Relaxed structures from a DFT study of acetic acid adsorbed on fluorinated β-Ga2O3(010), with 2.9 terminal F and 8.7 bridging F per nm²

They can include metastable forms and reference structures, such as a clean host or a free molecule. Learned potentials proposed many of the starting structures, and made any amorphous part.

A slab (C2F32Ga48H4O58), relaxed in r2SCAN+rVV10 with the first 48 atoms held:
144
Lattice="11.595 0 0 -2.9132 11.8541 0 0 0 31" pbc="T T F"
F 0.421 1.846 5.002
F 6.207 1.847 5.006
F 2.45 10.017 5.001
F 8.243 10.016 5
F 1.438 5.93 5.186
F 7.235 5.929 5.186
F 4.337 5.929 5.371
F 10.134 5.93 5.371
Ga 0.072 5.023 6.224
Ga 5.868 5.022 6.224
Ga 2.802 6.839 6.224
Ga 8.6 6.838 6.224
F 1.545 0.019 6.572
F 7.342 0.02 6.572
Ga 1.179 1.976 6.566
Ga 6.975 1.976 6.567
O 1.456 3.825 6.609
F 4.438 3.794 6.647
O 7.253 3.825 6.608
F 10.237 3.793 6.646
O 1.418 8.035 6.608
O 7.216 8.034 6.609
F -1.565 8.067 6.646
F 4.232 8.066 6.645
Ga 1.692 9.885 6.566
Ga 7.489 9.884 6.566
F 1.327 11.842 6.574
F 7.125 11.844 6.573
O 0.003 5.939 7.832
O 2.871 5.923 7.832
O 5.801 5.938 7.832
O 8.669 5.922 7.832
O 2.711 2.022 7.922
O 8.508 2.022 7.923
Ga 2.882 4.02 7.894
Ga 8.68 4.019 7.893
Ga -0.009 7.841 7.893
Ga 5.79 7.84 7.894
O 0.161 9.838 7.921
O 5.959 9.839 7.92
Ga 4.268 1.071 8.055
Ga 10.066 1.071 8.054
O 0.104 1.823 8.086
O 5.9 1.823 8.087
O 2.77 10.037 8.085
O 8.567 10.038 8.085
Ga -1.396 10.79 8.053
Ga 4.402 10.79 8.053
Ga -0.032 4.849 9.322
Ga 5.758 4.856 9.335
Ga 2.908 7.012 9.32
Ga 8.706 7.01 9.32
O 4.152 3.977 9.387
O 9.954 3.971 9.376
O -1.288 7.895 9.373
O 4.517 7.886 9.375
O 1.539 3.85 9.468
O 7.335 3.852 9.472
O 1.333 8.012 9.468
O 7.134 8.01 9.471
O 4.269 0.059 9.587
O 10.06 0.061 9.588
Ga 1.344 1.863 9.561
Ga 7.138 1.86 9.559
Ga 1.532 10.002 9.558
Ga 7.332 10.004 9.562
O -1.389 11.802 9.585
O 4.406 11.801 9.587
Ga 2.983 4.082 10.921
Ga 8.778 4.08 10.889
O 0.051 5.874 10.864
O 5.857 5.859 10.891
O 2.801 5.999 10.863
O 8.605 5.991 10.863
Ga -0.117 7.784 10.887
Ga 5.691 7.775 10.892
O 2.794 2.079 10.98
O 8.588 2.088 10.985
O 0.084 9.777 10.981
O 5.887 9.776 10.981
Ga 4.365 1.086 11.125
Ga 10.163 1.084 11.128
O 0.172 1.96 11.078
O 5.969 1.968 11.078
O 2.708 9.892 11.073
O 8.507 9.903 11.079
Ga -1.485 10.785 11.127
Ga 4.312 10.772 11.124
O 4.168 4.136 12.426
O 10.006 4.117 12.376
Ga 0.054 4.845 12.389
Ga 5.812 4.841 12.437
Ga 2.825 7.01 12.389
Ga 8.612 7 12.394
O -1.354 7.763 12.373
O 4.453 7.771 12.361
O 1.608 3.907 12.488
O 7.396 3.914 12.549
O 1.262 7.957 12.528
O 7.066 7.965 12.528
Ga 1.431 9.948 12.549
O 1.466 0.022 12.618
O 7.266 0.006 12.615
Ga 1.464 1.926 12.557
Ga 7.252 1.91 12.553
Ga 7.229 9.945 12.556
O 1.425 11.843 12.611
O 7.215 11.844 12.618
F -0.111 2.139 13.799
O 2.904 2.104 13.844
F 5.72 2.112 13.8
O 8.68 2.106 13.84
F 2.989 9.719 13.807
F 8.792 9.727 13.824
O 0 9.762 13.841
Ga 8.913 3.96 13.88
F 8.615 5.937 13.888
F 0.079 5.955 13.852
F 2.844 5.992 13.902
F 5.947 5.985 13.872
Ga -0.251 7.913 13.867
Ga 5.525 7.908 13.881
O 5.807 9.752 13.859
Ga 3.06 3.967 13.995
Ga 4.276 0.909 14.211
Ga 10.063 0.912 14.217
Ga -1.376 10.967 14.222
Ga 4.419 10.951 14.223
F 0.004 0.014 15.088
F 2.887 11.847 15.088
F 4.379 4.138 15.248
F 2.906 0.004 15.272
F 8.699 0.007 15.268
O 1.63 4.144 15.327
F 9.57 4.102 15.499
F -0.82 7.733 15.517
F 4.779 7.743 15.458
H 3.573 4.924 16.344
C 1.688 4.785 16.403
H -0.005 5.982 16.664
O 2.8 5.214 16.914
H -0.266 4.301 17.047
C 0.453 5.11 17.146
H 0.673 5.349 18.182

A slab (C2F32Ga48H4O58), relaxed in r2SCAN+rVV10 with the first 48 atoms held:
144
Lattice="11.595 0 0 -2.9132 11.8541 0 0 0 31" pbc="T T F"
F 0.421 1.846 5.002
F 6.207 1.847 5.006
F 2.45 10.017 5.001
F 8.243 10.016 5
F 1.438 5.93 5.186
F 7.235 5.929 5.186
F 4.337 5.929 5.371
F 10.134 5.93 5.371
Ga 0.072 5.023 6.224
Ga 5.868 5.022 6.224
Ga 2.802 6.839 6.224
Ga 8.6 6.838 6.224
F 1.545 0.019 6.572
F 7.342 0.02 6.572
Ga 1.179 1.976 6.566
Ga 6.975 1.976 6.567
O 1.456 3.825 6.609
F 4.438 3.794 6.647
O 7.253 3.825 6.608
F 10.237 3.793 6.646
O 1.418 8.035 6.608
O 7.216 8.034 6.609
F -1.565 8.067 6.646
F 4.232 8.066 6.645
Ga 1.692 9.885 6.566
Ga 7.489 9.884 6.566
F 1.327 11.842 6.574
F 7.125 11.844 6.573
O 0.003 5.939 7.832
O 2.871 5.923 7.832
O 5.801 5.938 7.832
O 8.669 5.922 7.832
O 2.711 2.022 7.922
O 8.508 2.022 7.923
Ga 2.882 4.02 7.894
Ga 8.68 4.019 7.893
Ga -0.009 7.841 7.893
Ga 5.79 7.84 7.894
O 0.161 9.838 7.921
O 5.959 9.839 7.92
Ga 4.268 1.071 8.055
Ga 10.066 1.071 8.054
O 0.104 1.823 8.086
O 5.9 1.823 8.087
O 2.77 10.037 8.085
O 8.567 10.038 8.085
Ga -1.396 10.79 8.053
Ga 4.402 10.79 8.053
Ga -0.035 4.849 9.32
Ga 5.765 4.849 9.32
Ga 2.916 7.002 9.34
Ga 8.701 7.015 9.317
O 4.154 3.977 9.376
O 9.961 3.962 9.371
O -1.284 7.891 9.371
O 4.52 7.882 9.389
O 7.338 3.845 9.469
O 1.538 3.852 9.475
O 1.337 8.009 9.471
O 7.132 8.012 9.465
O 4.264 0.06 9.589
O 10.06 0.059 9.585
Ga 1.34 1.858 9.563
Ga 7.139 1.857 9.559
Ga 1.535 10.001 9.559
Ga 7.325 9.997 9.56
O -1.387 11.8 9.587
O 4.401 11.801 9.586
Ga 2.982 4.088 10.892
Ga 8.791 4.073 10.886
O 0.067 5.87 10.864
O 5.871 5.861 10.862
O 2.812 6.003 10.9
O 8.622 5.981 10.853
Ga -0.105 7.78 10.878
Ga 5.687 7.78 10.93
O 2.785 2.087 10.987
O 8.589 2.082 10.984
O 0.082 9.773 10.993
O 5.875 9.784 10.976
Ga 4.358 1.087 11.127
Ga 10.158 1.073 11.129
O 0.168 1.954 11.082
O 5.965 1.964 11.077
O 2.7 9.893 11.078
O 8.498 9.903 11.075
Ga -1.495 10.778 11.127
Ga 4.304 10.776 11.127
O 4.223 4.089 12.359
O 10.034 4.097 12.368
Ga 0.064 4.867 12.398
Ga 5.851 4.853 12.388
Ga 8.603 7.016 12.37
O -1.348 7.747 12.353
O 4.503 7.726 12.431
O 1.605 3.898 12.538
O 7.413 3.903 12.531
Ga 2.862 7.021 12.452
O 1.27 7.943 12.55
O 7.056 7.953 12.472
O 1.465 0.014 12.621
O 7.246 0.014 12.617
Ga 1.443 1.916 12.561
Ga 7.243 1.91 12.552
Ga 1.417 9.947 12.555
Ga 7.202 9.928 12.554
O 7.21 11.836 12.618
O 1.396 11.851 12.619
F -0.118 2.124 13.826
F 5.684 2.141 13.808
O 8.672 2.096 13.844
F 8.604 5.908 13.837
F 8.79 9.72 13.791
F 2.939 9.76 13.788
O 5.779 9.758 13.842
O 2.867 2.111 13.868
Ga 8.936 3.941 13.865
Ga 3.161 3.952 13.882
F 2.727 5.867 13.884
F 5.821 5.87 13.901
F 0.051 5.95 13.897
Ga -0.269 7.9 13.852
O -0.006 9.738 13.871
Ga 5.582 7.895 14.039
Ga 4.256 0.908 14.225
Ga 10.045 0.886 14.224
Ga -1.394 10.948 14.22
Ga 4.397 10.937 14.214
F 5.782 0.013 15.091
F 8.667 11.838 15.093
F 4.258 7.838 15.233
F 8.677 0.001 15.275
O 7.117 7.721 15.257
F -0.029 11.851 15.268
F 3.956 4.101 15.442
F -1.106 7.755 15.424
F 9.554 4.141 15.49
H 9.158 7.186 16.182
C 7.26 7.009 16.275
H 5.685 5.607 16.353
O 8.444 6.808 16.762
C 6.149 6.355 17.003
H 5.367 7.086 17.204
H 6.511 5.887 17.913

A slab (C2F32Ga48H4O58), relaxed in r2SCAN+rVV10 with the first 48 atoms held:
144
Lattice="11.595 0 0 -2.9132 11.8541 0 0 0 31" pbc="T T F"
F 0.421 1.846 5.002
F 6.207 1.847 5.006
F 2.45 10.017 5.001
F 8.243 10.016 5
F 1.438 5.93 5.186
F 7.235 5.929 5.186
F 4.337 5.929 5.371
F 10.134 5.93 5.371
Ga 0.072 5.023 6.224
Ga 5.868 5.022 6.224
Ga 2.802 6.839 6.224
Ga 8.6 6.838 6.224
F 1.545 0.019 6.572
F 7.342 0.02 6.572
Ga 1.179 1.976 6.566
Ga 6.975 1.976 6.567
O 1.456 3.825 6.609
F 4.438 3.794 6.647
O 7.253 3.825 6.608
F 10.237 3.793 6.646
O 1.418 8.035 6.608
O 7.216 8.034 6.609
F -1.565 8.067 6.646
F 4.232 8.066 6.645
Ga 1.692 9.885 6.566
Ga 7.489 9.884 6.566
F 1.327 11.842 6.574
F 7.125 11.844 6.573
O 0.003 5.939 7.832
O 2.871 5.923 7.832
O 5.801 5.938 7.832
O 8.669 5.922 7.832
O 2.711 2.022 7.922
O 8.508 2.022 7.923
Ga 2.882 4.02 7.894
Ga 8.68 4.019 7.893
Ga -0.009 7.841 7.893
Ga 5.79 7.84 7.894
O 0.161 9.838 7.921
O 5.959 9.839 7.92
Ga 4.268 1.071 8.055
Ga 10.066 1.071 8.054
O 0.104 1.823 8.086
O 5.9 1.823 8.087
O 2.77 10.037 8.085
O 8.567 10.038 8.085
Ga -1.396 10.79 8.053
Ga 4.402 10.79 8.053
Ga 5.766 4.848 9.322
Ga -0.04 4.856 9.335
Ga 2.909 7.011 9.32
Ga 8.705 7.011 9.32
O 4.157 3.972 9.376
O 9.95 3.976 9.387
O -1.281 7.886 9.375
O 4.511 7.895 9.373
O 7.336 3.85 9.468
O 1.537 3.852 9.472
O 1.336 8.01 9.472
O 7.13 8.013 9.468
O 4.262 0.061 9.588
O 10.066 0.06 9.587
Ga 1.341 1.86 9.559
Ga 7.141 1.863 9.562
Ga 1.534 10.003 9.562
Ga 7.329 10.002 9.558
O -1.391 11.801 9.587
O 4.409 11.802 9.585
Ga 2.981 4.08 10.89
Ga 8.78 4.081 10.921
O 0.059 5.859 10.891
O 5.848 5.874 10.864
O 2.808 5.992 10.864
O 8.599 5.999 10.863
Ga -0.106 7.775 10.891
Ga 5.681 7.784 10.888
O 2.791 2.088 10.985
O 8.591 2.079 10.981
O 0.089 9.776 10.982
O 5.882 9.777 10.981
Ga 4.366 1.084 11.128
Ga 10.163 1.086 11.125
O 0.171 1.968 11.078
O 5.969 1.96 11.078
O 2.71 9.903 11.079
O 8.505 9.892 11.073
Ga -1.485 10.772 11.124
Ga 4.312 10.786 11.127
O 4.208 4.117 12.377
O 9.966 4.136 12.425
Ga 0.015 4.841 12.437
Ga 5.851 4.845 12.39
Ga 2.814 7 12.395
Ga 8.623 7.01 12.389
O -1.344 7.771 12.361
O 4.444 7.763 12.374
O 1.599 3.914 12.549
O 7.406 3.907 12.489
O 1.269 7.965 12.529
O 7.06 7.958 12.528
Ga 7.228 9.948 12.55
O 1.469 0.006 12.615
O 7.263 0.022 12.618
Ga 1.455 1.91 12.553
Ga 7.262 1.926 12.557
Ga 1.432 9.945 12.557
O 1.418 11.844 12.619
O 7.223 11.843 12.611
F -0.077 2.112 13.8
O 2.882 2.106 13.84
F 5.687 2.139 13.8
O 8.702 2.104 13.845
F 2.995 9.727 13.824
F 8.786 9.719 13.807
O 5.797 9.762 13.841
Ga 3.115 3.96 13.881
F 2.818 5.937 13.889
F 0.151 5.985 13.871
F 5.877 5.955 13.852
F 8.642 5.993 13.901
Ga -0.272 7.907 13.881
Ga 5.547 7.913 13.868
O 0.009 9.752 13.86
Ga 8.858 3.967 13.995
Ga 4.266 0.912 14.218
Ga 10.074 0.909 14.211
Ga -1.378 10.951 14.223
Ga 4.422 10.967 14.222
F 5.802 0.014 15.089
F -2.91 11.847 15.088
F 10.176 4.141 15.247
F 2.902 0.007 15.268
F 8.704 0.003 15.272
O 7.428 4.146 15.327
F 3.772 4.103 15.5
F -1.019 7.742 15.457
F 4.98 7.733 15.519
H 9.369 4.936 16.337
C 7.485 4.794 16.398
H 5.782 5.979 16.645
O 8.597 5.23 16.905
H 5.538 4.304 17.059
C 6.251 5.121 17.14
H 6.471 5.38 18.172

A slab (F32Ga48O56), relaxed in r2SCAN+rVV10 with the first 48 atoms held:
136
Lattice="11.595 0 0 -2.9132 11.8541 0 0 0 27" pbc="T T F"
F 0.421 1.846 5.002
F 6.207 1.847 5.006
F 2.45 10.017 5.001
F 8.243 10.016 5
F 1.438 5.93 5.186
F 7.235 5.929 5.186
F 4.337 5.929 5.371
F 10.134 5.93 5.371
Ga 0.072 5.023 6.224
Ga 5.868 5.022 6.224
Ga 2.802 6.839 6.224
Ga 8.6 6.838 6.224
F 1.545 0.019 6.572
F 7.342 0.02 6.572
Ga 1.179 1.976 6.566
Ga 6.975 1.976 6.567
O 1.456 3.825 6.609
F 4.438 3.794 6.647
O 7.253 3.825 6.608
F 10.237 3.793 6.646
O 1.418 8.035 6.608
O 7.216 8.034 6.609
F -1.565 8.067 6.646
F 4.232 8.066 6.645
Ga 1.692 9.885 6.566
Ga 7.489 9.884 6.566
F 1.327 11.842 6.574
F 7.125 11.844 6.573
O 0.003 5.939 7.832
O 2.871 5.923 7.832
O 5.801 5.938 7.832
O 8.669 5.922 7.832
O 2.711 2.022 7.922
O 8.508 2.022 7.923
Ga 2.882 4.02 7.894
Ga 8.68 4.019 7.893
Ga -0.009 7.841 7.893
Ga 5.79 7.84 7.894
O 0.161 9.838 7.921
O 5.959 9.839 7.92
Ga 4.268 1.071 8.055
Ga 10.066 1.071 8.054
O 0.104 1.823 8.086
O 5.9 1.823 8.087
O 2.77 10.037 8.085
O 8.567 10.038 8.085
Ga -1.396 10.79 8.053
Ga 4.402 10.79 8.053
Ga -0.033 4.851 9.323
Ga 5.765 4.851 9.324
Ga 2.907 7.01 9.323
Ga 8.704 7.01 9.323
O 4.159 3.971 9.374
O 9.957 3.971 9.373
O -1.285 7.889 9.374
O 4.513 7.889 9.373
O 1.539 3.849 9.471
O 7.337 3.849 9.471
O 1.335 8.012 9.471
O 7.132 8.012 9.47
O 4.265 0.061 9.589
O 10.063 0.062 9.589
Ga 1.342 1.858 9.561
Ga 7.139 1.857 9.562
Ga 1.533 10.003 9.562
Ga 7.33 10.003 9.562
O -1.391 11.799 9.588
O 4.406 11.799 9.588
Ga 2.989 4.077 10.892
Ga 8.787 4.076 10.891
O 0.066 5.872 10.866
O 5.864 5.872 10.866
O 2.808 5.989 10.866
O 8.606 5.988 10.866
Ga -0.115 7.784 10.892
Ga 5.682 7.785 10.892
O 2.792 2.085 10.984
O 8.589 2.086 10.984
O 0.083 9.775 10.984
O 5.88 9.775 10.983
Ga 4.364 1.083 11.131
Ga 10.161 1.083 11.131
O 0.172 1.962 11.08
O 5.969 1.962 11.081
O 2.703 9.898 11.08
O 8.5 9.898 11.08
Ga -1.489 10.778 11.13
Ga 4.308 10.778 11.131
O 4.226 4.112 12.368
O 10.024 4.113 12.368
Ga 0.061 4.863 12.402
Ga 5.859 4.862 12.401
Ga 2.813 6.998 12.401
Ga 8.61 6.997 12.401
O -1.353 7.747 12.368
O 4.445 7.747 12.368
O 1.617 3.91 12.535
O 7.414 3.909 12.535
O 1.257 7.951 12.534
O 7.055 7.951 12.534
O 1.46 0.011 12.622
O 7.258 0.012 12.622
Ga 1.448 1.913 12.56
Ga 7.246 1.914 12.561
Ga 1.427 9.947 12.561
Ga 7.224 9.947 12.56
O 1.414 11.849 12.623
O 7.212 11.849 12.622
F -0.109 2.139 13.809
O 2.875 2.107 13.844
F 5.689 2.139 13.809
O 8.673 2.107 13.845
F 2.984 9.721 13.807
F 8.78 9.721 13.807
O -0.001 9.753 13.845
O 5.796 9.754 13.842
Ga 3.149 3.956 13.886
Ga 8.947 3.955 13.885
F 0.091 5.947 13.881
F 2.785 5.914 13.881
F 5.886 5.945 13.88
F 8.582 5.913 13.88
Ga -0.275 7.905 13.885
Ga 5.525 7.904 13.885
Ga 4.259 0.911 14.23
Ga 10.057 0.911 14.23
Ga -1.385 10.949 14.23
Ga 4.413 10.95 14.23
F 5.793 0.002 15.082
F 11.59 0.002 15.083
F 2.894 0.003 15.268
F 8.692 0.003 15.268
F 3.909 4.087 15.449
F 9.708 4.089 15.449
F -1.038 7.772 15.448
F 4.778 7.774 15.455
